Relaxed structures: Fm-3m CaF2(111) on R3m ZrCl2(0001)

7 cells of CaF2(111) on 9 of ZrCl2(0001), with [12-3] along [1-210]; the film is strained by +0.1% and +0.1% in the plane and −0.1% along its normal. The learned potential PET-MAD placed the film on the substrate, for up to three pairs of terminations. DFT then relaxed up to 6 Å on each side of the interface, with the rest of the substrate held and the rest of the film rigid, and the same atoms of each slab alone.

The interface (42 Ca, 72 Cl, 84 F and 36 Zr atoms), relaxed in r2SCAN+rVV10:
234
Lattice="10.1667 0 0 -5.0833 8.8046 0 0 0 57.6" pbc="T T F"
Cl 1.695 0.977 7.283
Cl 5.084 0.977 7.283
Cl 8.473 0.977 7.283
Cl 0 3.912 7.283
Cl 3.389 3.912 7.283
Cl 6.778 3.912 7.283
Cl -1.694 6.847 7.283
Cl 1.695 6.847 7.283
Cl 5.084 6.847 7.283
Zr -0.001 0 9.001
Zr 3.388 0 9.001
Zr 6.777 0 9.001
Zr -1.695 2.935 9.001
Zr 1.694 2.935 9.001
Zr 5.083 2.935 9.001
Zr -3.389 5.87 9.001
Zr -0.001 5.87 9.001
Zr 3.388 5.87 9.001
Cl 1.695 0.978 10.714
Cl 5.084 0.978 10.714
Cl 8.472 0.978 10.714
Cl 0 3.913 10.714
Cl 3.389 3.913 10.714
Cl 6.778 3.913 10.714
Cl -1.694 6.847 10.714
Cl 1.695 6.847 10.714
Cl 5.084 6.847 10.714
Cl 0 0 13.738
Cl 3.389 0 13.738
Cl 6.778 0 13.738
Cl -1.694 2.935 13.738
Cl 1.694 2.935 13.738
Cl 5.083 2.935 13.738
Cl -3.389 5.87 13.738
Cl 0 5.87 13.738
Cl 3.389 5.87 13.738
Zr 0 1.957 15.452
Zr 3.389 1.957 15.452
Zr 6.778 1.957 15.452
Zr -1.694 4.891 15.452
Zr 1.694 4.891 15.452
Zr 5.083 4.891 15.452
Zr -3.389 7.826 15.452
Zr 0 7.826 15.452
Zr 3.389 7.826 15.452
Cl 0 0 17.166
Cl 3.389 0 17.166
Cl 6.778 0 17.166
Cl -1.694 2.935 17.166
Cl 1.694 2.935 17.166
Cl 5.083 2.935 17.166
Cl -3.389 5.87 17.166
Cl 0 5.87 17.166
Cl 3.389 5.87 17.166
Cl 0 1.957 20.212
Cl 3.389 1.957 20.212
Cl 6.778 1.957 20.212
Cl -1.694 4.891 20.212
Cl 1.694 4.891 20.212
Cl 5.083 4.891 20.212
Cl -3.389 7.826 20.212
Cl 0 7.826 20.212
Cl 3.389 7.826 20.212
Zr 1.694 0.978 21.926
Zr 5.083 0.978 21.926
Zr 8.472 0.978 21.926
Zr 0 3.913 21.926
Zr 3.389 3.913 21.926
Zr 6.778 3.913 21.926
Zr -1.694 6.848 21.926
Zr 1.694 6.848 21.926
Zr 5.083 6.848 21.926
Cl 0 1.957 23.64
Cl 3.389 1.957 23.64
Cl 6.778 1.957 23.64
Cl -1.694 4.891 23.64
Cl 1.694 4.891 23.64
Cl 5.083 4.891 23.64
Cl -3.389 7.826 23.64
Cl 0 7.826 23.64
Cl 3.389 7.826 23.64
Cl 1.703 0.976 26.715
Cl 5.087 0.976 26.715
Cl 8.48 0.981 26.713
Cl 0.002 3.911 26.716
Cl 3.391 3.905 26.708
Cl 6.785 3.906 26.715
Cl -1.689 6.847 26.715
Cl 1.695 6.85 26.706
Cl 5.094 6.845 26.705
Zr 6.785 0.003 28.425
Zr -1.688 2.933 28.435
Zr 1.695 2.933 28.429
Zr 5.087 2.931 28.428
Zr -3.381 5.862 28.425
Zr 0.004 5.87 28.428
Zr 3.392 5.867 28.41
Zr -5.074 8.802 28.423
Zr -1.688 8.802 28.434
Cl 8.49 0.97 30.145
Cl 3.384 3.917 30.13
Cl 5.087 6.835 30.119
Cl 1.707 6.855 30.125
Cl 1.702 0.974 30.153
Cl 5.09 0.976 30.154
Cl 0.005 3.92 30.155
Cl 6.774 3.905 30.151
Cl -1.692 6.846 30.153
F 7.162 1.164 33.032
F 0.636 2.415 33.025
F -2.262 4.941 33.026
F -1.543 8.71 33.017
F 4.282 3.679 33.051
F 1.361 6.18 33.06
F 4.99 7.461 33.067
Ca 9.349 0.747 33.813
Ca 2.816 1.997 33.81
Ca 6.449 3.26 33.809
Ca -0.09 4.512 33.808
Ca 3.543 5.772 33.829
Ca -2.989 7.035 33.814
Ca 0.633 8.291 33.813
F 1.369 0.329 34.603
F 4.991 1.577 34.603
F -1.542 2.84 34.599
F 2.092 4.087 34.603
F 5.728 5.357 34.606
F -0.819 6.616 34.602
F 2.809 7.874 34.603
F 9.352 0.744 36.145
F 2.817 2 36.148
F 6.448 3.257 36.145
F -0.089 4.516 36.143
F 3.542 5.774 36.148
F -2.993 7.034 36.148
F 0.636 8.289 36.148
Ca 1.364 0.324 36.927
Ca 4.994 1.582 36.926
Ca -1.541 2.84 36.926
Ca 2.089 4.095 36.927
Ca 5.723 5.355 36.928
Ca -0.815 6.613 36.926
Ca 2.815 7.872 36.927
F 7.174 1.163 37.711
F 0.636 2.42 37.711
F 4.269 3.679 37.71
F -2.267 4.935 37.71
F 1.363 6.193 37.71
F 4.994 7.452 37.71
F -1.541 8.709 37.712
F 1.364 0.324 39.271
F 4.995 1.582 39.271
F -1.541 2.839 39.271
F 2.09 4.097 39.271
F 5.721 5.355 39.271
F -0.814 6.613 39.271
F 2.817 7.87 39.271
Ca 7.174 1.162 40.053
Ca 0.638 2.42 40.053
Ca 4.269 3.678 40.053
Ca -2.267 4.936 40.053
Ca 1.364 6.194 40.053
Ca 4.995 7.451 40.053
Ca -1.541 8.709 40.053
F 9.352 0.743 40.836
F 2.817 2.001 40.836
F 6.447 3.259 40.836
F -0.088 4.516 40.836
F 3.543 5.774 40.836
F -2.993 7.032 40.836
F 0.638 8.29 40.836
F 7.174 1.162 42.401
F 0.638 2.42 42.401
F 4.269 3.678 42.401
F -2.267 4.936 42.401
F 1.364 6.194 42.401
F 4.995 7.451 42.401
F -1.541 8.709 42.401
Ca 9.352 0.743 43.183
Ca 2.817 2.001 43.183
Ca 6.447 3.259 43.183
Ca -0.088 4.516 43.183
Ca 3.543 5.774 43.183
Ca -2.993 7.032 43.183
Ca 0.638 8.29 43.183
F 1.364 0.324 43.966
F 4.995 1.582 43.966
F -1.541 2.839 43.966
F 2.09 4.097 43.966
F 5.721 5.355 43.966
F -0.814 6.613 43.966
F 2.817 7.87 43.966
F 9.352 0.741 45.536
F 2.817 1.999 45.536
F 6.448 3.257 45.536
F -0.088 4.514 45.536
F 3.543 5.772 45.536
F -2.993 7.03 45.536
F 0.638 8.288 45.536
Ca 1.36 0.323 46.323
Ca 4.991 1.58 46.323
Ca -1.545 2.838 46.323
Ca 2.086 4.096 46.323
Ca 5.717 5.354 46.323
Ca -0.818 6.611 46.323
Ca 2.813 7.869 46.323
F 7.173 1.16 47.105
F 0.637 2.418 47.105
F 4.268 3.675 47.105
F -2.268 4.933 47.105
F 1.363 6.191 47.105
F 4.994 7.449 47.105
F -1.541 8.707 47.105
F 1.369 0.322 48.648
F 5 1.58 48.648
F -1.536 2.837 48.648
F 2.095 4.095 48.648
F 5.726 5.353 48.648
F -0.81 6.611 48.648
F 2.821 7.869 48.648
Ca 7.175 1.158 49.435
Ca 0.639 2.416 49.435
Ca 4.27 3.674 49.435
Ca -2.265 4.931 49.435
Ca 1.366 6.189 49.435
Ca 4.997 7.447 49.435
Ca -1.539 8.705 49.435
F 9.355 0.741 50.243
F 2.82 1.999 50.243
F 6.451 3.257 50.243
F -0.085 4.514 50.243
F 3.546 5.772 50.243
F -2.99 7.03 50.243
F 0.641 8.288 50.243

The strained slab of Fm-3m CaF2(111) alone (42 Ca and 84 F atoms), relaxed in r2SCAN+rVV10:
126
Lattice="10.1667 0 0 -5.0833 8.8046 0 0 0 30.72" pbc="T T F"
F 7.175 1.161 6.758
F 0.639 2.418 6.76
F 4.27 3.676 6.758
F -2.266 4.934 6.76
F 1.366 6.192 6.76
F 4.996 7.45 6.76
F -1.539 8.708 6.76
Ca 9.353 0.742 7.552
Ca 2.817 2 7.552
Ca 6.448 3.257 7.552
Ca -0.088 4.516 7.552
Ca 3.545 5.772 7.552
Ca -2.992 7.031 7.552
Ca 0.639 8.288 7.552
F 1.365 0.322 8.339
F 4.996 1.579 8.338
F -1.54 2.838 8.339
F 2.091 4.096 8.339
F 5.723 5.354 8.339
F -0.813 6.611 8.339
F 2.818 7.868 8.339
F 9.353 0.741 9.881
F 2.817 1.999 9.881
F 6.448 3.257 9.882
F -0.088 4.515 9.881
F 3.543 5.773 9.881
F -2.992 7.03 9.882
F 0.638 8.288 9.882
Ca 1.364 0.322 10.667
Ca 4.995 1.58 10.667
Ca -1.54 2.838 10.667
Ca 2.09 4.096 10.667
Ca 5.721 5.353 10.667
Ca -0.815 6.611 10.667
Ca 2.816 7.869 10.667
F 7.173 1.161 11.448
F 0.638 2.418 11.447
F 4.269 3.676 11.448
F -2.267 4.934 11.447
F 1.364 6.192 11.447
F 4.995 7.45 11.447
F -1.541 8.707 11.447
F 1.363 0.322 13.012
F 4.994 1.58 13.012
F -1.542 2.838 13.012
F 2.089 4.095 13.012
F 5.72 5.353 13.012
F -0.816 6.611 13.012
F 2.815 7.869 13.012
Ca 7.172 1.161 13.794
Ca 0.637 2.418 13.794
Ca 4.268 3.676 13.794
Ca -2.268 4.934 13.794
Ca 1.363 6.192 13.794
Ca 4.994 7.45 13.794
Ca -1.542 8.707 13.794
F 9.351 0.741 14.577
F 2.815 1.999 14.577
F 6.446 3.257 14.577
F -0.09 4.515 14.577
F 3.541 5.772 14.577
F -2.994 7.03 14.577
F 0.637 8.288 14.577
F 7.172 1.161 16.142
F 0.637 2.418 16.142
F 4.268 3.676 16.142
F -2.268 4.934 16.142
F 1.363 6.192 16.142
F 4.994 7.45 16.142
F -1.542 8.707 16.142
Ca 9.351 0.741 16.924
Ca 2.815 1.999 16.924
Ca 6.446 3.257 16.924
Ca -0.09 4.515 16.924
Ca 3.541 5.772 16.924
Ca -2.994 7.03 16.924
Ca 0.637 8.288 16.924
F 1.363 0.322 17.706
F 4.994 1.58 17.706
F -1.542 2.838 17.706
F 2.089 4.095 17.706
F 5.72 5.353 17.706
F -0.816 6.611 17.706
F 2.815 7.869 17.706
F 9.351 0.739 19.277
F 2.816 1.997 19.277
F 6.446 3.255 19.277
F -0.089 4.513 19.277
F 3.542 5.771 19.277
F -2.994 7.028 19.277
F 0.637 8.286 19.277
Ca 1.359 0.321 20.064
Ca 4.99 1.579 20.064
Ca -1.546 2.836 20.064
Ca 2.085 4.094 20.064
Ca 5.716 5.352 20.064
Ca -0.82 6.61 20.064
Ca 2.811 7.868 20.064
F 7.172 1.158 20.846
F 0.636 2.416 20.846
F 4.267 3.674 20.846
F -2.269 4.932 20.846
F 1.362 6.189 20.846
F 4.993 7.447 20.846
F -1.543 8.705 20.846
F 1.367 0.32 22.388
F 4.998 1.578 22.388
F -1.537 2.836 22.388
F 2.094 4.093 22.388
F 5.725 5.351 22.388
F -0.811 6.609 22.388
F 2.82 7.867 22.388
Ca 7.174 1.156 23.176
Ca 0.638 2.414 23.176
Ca 4.269 3.672 23.176
Ca -2.267 4.93 23.176
Ca 1.364 6.188 23.176
Ca 4.995 7.445 23.176
Ca -1.54 8.703 23.176
F 9.354 0.739 23.984
F 2.818 1.997 23.984
F 6.449 3.255 23.984
F -0.086 4.513 23.984
F 3.545 5.771 23.984
F -2.991 7.028 23.984
F 0.64 8.286 23.984
